Relaxed structures: Pm-3m PrMg(100) on Im-3m Fe(100)

5 cells of PrMg(100) on 9 of Fe(100), with [02-1] along [001]; the film is strained by −2.0% and −2.0% in the plane and +3.3% along its normal. The learned potential PET-MAD placed the film on the substrate, for up to three pairs of terminations. DFT then relaxed up to 6 Å on each side of the interface, with the rest of the substrate held and the rest of the film rigid, and the same atoms of each slab alone.

The interface (81 Fe, 15 Mg and 15 Pr atoms), relaxed in r2SCAN+rVV10:
111
Lattice="8.5649 0 0 0 8.5649 0 0 0 38.4" pbc="T T F"
Fe 0 0 7.188
Fe 2.855 0 7.188
Fe 5.71 0 7.188
Fe 0 2.855 7.188
Fe 2.855 2.855 7.188
Fe 5.71 2.855 7.188
Fe 0 5.71 7.188
Fe 2.855 5.71 7.188
Fe 5.71 5.71 7.188
Fe 1.427 1.427 8.616
Fe 4.282 1.427 8.616
Fe 7.137 1.427 8.616
Fe 1.427 4.282 8.616
Fe 4.282 4.282 8.616
Fe 7.137 4.282 8.616
Fe 1.427 7.137 8.616
Fe 4.282 7.137 8.616
Fe 7.137 7.137 8.616
Fe 0 0 10.043
Fe 2.855 0 10.043
Fe 5.71 0 10.043
Fe 0 2.855 10.043
Fe 2.855 2.855 10.043
Fe 5.71 2.855 10.043
Fe 0 5.71 10.043
Fe 2.855 5.71 10.043
Fe 5.71 5.71 10.043
Fe 1.427 1.427 11.471
Fe 4.282 1.427 11.471
Fe 7.137 1.427 11.471
Fe 1.427 4.282 11.471
Fe 4.282 4.282 11.471
Fe 7.137 4.282 11.471
Fe 1.427 7.137 11.471
Fe 4.282 7.137 11.471
Fe 7.137 7.137 11.471
Fe 0 0 12.898
Fe 2.855 0 12.898
Fe 5.71 0 12.898
Fe 0 2.855 12.898
Fe 2.855 2.855 12.898
Fe 5.71 2.855 12.898
Fe 0 5.71 12.898
Fe 2.855 5.71 12.898
Fe 5.71 5.71 12.898
Fe 1.428 1.431 14.312
Fe 4.29 1.449 14.32
Fe 7.128 1.409 14.323
Fe 1.408 4.29 14.324
Fe 4.306 4.287 14.338
Fe 7.133 4.303 14.337
Fe 1.448 7.125 14.319
Fe 4.285 7.113 14.333
Fe 7.117 7.134 14.331
Fe 2.894 0.012 15.719
Fe 8.522 2.844 15.727
Fe 2.842 2.901 15.729
Fe 0.017 8.525 15.72
Fe 5.755 2.874 15.774
Fe 2.873 5.654 15.771
Fe 5.713 5.707 15.821
Fe 8.549 5.75 15.769
Fe 5.659 8.551 15.761
Fe 1.428 1.434 17.077
Fe 7.158 1.282 17.165
Fe 4.259 1.564 17.15
Fe 1.285 4.258 17.171
Fe 1.573 7.149 17.15
Fe 7.083 7.212 17.246
Fe 4.353 4.235 17.292
Fe 7.192 4.335 17.28
Fe 4.22 7.069 17.267
Fe 5.369 0.101 18.536
Fe 6.008 2.707 18.512
Fe 2.719 5.393 18.546
Fe 0.09 6.043 18.5
Fe 2.869 0.243 18.62
Fe 8.54 2.591 18.642
Fe 2.614 2.873 18.64
Fe 0.277 8.547 18.611
Fe 5.772 5.83 18.767
Pr 8.349 4.676 20.73
Pr 6.848 8.345 20.727
Pr 4.706 3.319 20.757
Pr 3.3 6.817 20.754
Pr 1.508 1.457 21.074
Mg 5.834 5.794 22.834
Mg 4.244 0.648 22.944
Mg 7.356 2.361 22.948
Mg 0.632 7.32 22.945
Mg 2.352 4.204 22.957
Pr 1.513 1.487 24.817
Pr 4.893 3.247 24.873
Pr 8.335 4.874 24.893
Pr 3.257 6.677 24.867
Pr 6.691 8.326 24.89
Mg 4.082 0.64 26.853
Mg 7.508 2.353 26.853
Mg 2.369 4.066 26.853
Mg 5.795 5.779 26.853
Mg 0.656 7.492 26.853
Pr 1.512 1.494 28.948
Pr 4.938 3.207 28.948
Pr 8.364 4.92 28.948
Pr 3.225 6.633 28.948
Pr 6.651 8.346 28.948
Mg 4.085 0.636 31.054
Mg 7.511 2.349 31.054
Mg 2.373 4.062 31.054
Mg 5.798 5.775 31.054
Mg 0.659 7.488 31.054

The strained slab of Pm-3m PrMg(100) alone (15 Mg and 15 Pr atoms), relaxed in r2SCAN+rVV10:
30
Lattice="8.5649 0 0 0 8.5649 0 0 0 24" pbc="T T F"
Pr 1.531 1.455 7.129
Pr 4.957 3.168 7.129
Pr 8.383 4.881 7.129
Pr 3.244 6.594 7.129
Pr 6.67 8.307 7.129
Mg 4.101 0.598 9.004
Mg 7.527 2.312 9.004
Mg 2.388 4.024 9.004
Mg 5.814 5.737 9.004
Mg 0.675 7.45 9.004
Pr 1.531 1.455 10.932
Pr 4.957 3.168 10.932
Pr 8.383 4.881 10.932
Pr 3.244 6.594 10.932
Pr 6.67 8.307 10.932
Mg 4.1 0.599 12.943
Mg 7.526 2.312 12.943
Mg 2.387 4.025 12.943
Mg 5.813 5.737 12.943
Mg 0.674 7.45 12.943
Pr 1.531 1.452 15.038
Pr 4.957 3.165 15.038
Pr 8.383 4.878 15.038
Pr 3.244 6.591 15.038
Pr 6.67 8.304 15.038
Mg 4.104 0.594 17.144
Mg 7.53 2.307 17.144
Mg 2.391 4.02 17.144
Mg 5.817 5.733 17.144
Mg 0.678 7.446 17.144

The strained slab of Pm-3m PrMg(100) alone (15 Mg and 15 Pr atoms), relaxed in r2SCAN+rVV10:
30
Lattice="8.5649 0 0 0 8.5649 0 0 0 24" pbc="T T F"
Mg 0.283 0.852 6.999
Mg 3.716 2.562 6.997
Mg 7.14 4.279 6.998
Mg 1.998 5.996 6.998
Mg 5.429 7.71 6.999
Pr 6.283 1.712 9.099
Pr 1.146 3.423 9.097
Pr 4.569 5.136 9.097
Pr 7.994 6.849 9.098
Pr 2.856 8.563 9.098
Mg 0.286 0.855 11.134
Mg 3.713 2.568 11.134
Mg 7.139 4.281 11.133
Mg 2 5.993 11.133
Mg 5.425 7.707 11.133
Pr 6.282 1.712 13.136
Pr 1.143 3.425 13.136
Pr 4.569 5.138 13.136
Pr 7.994 6.85 13.136
Pr 2.856 8.563 13.136
Mg 0.29 0.855 15.208
Mg 3.716 2.568 15.208
Mg 7.142 4.281 15.208
Mg 2.003 5.994 15.208
Mg 5.429 7.707 15.208
Pr 6.283 1.709 17.153
Pr 1.145 3.422 17.153
Pr 4.571 5.135 17.153
Pr 7.997 6.848 17.153
Pr 2.858 8.56 17.153
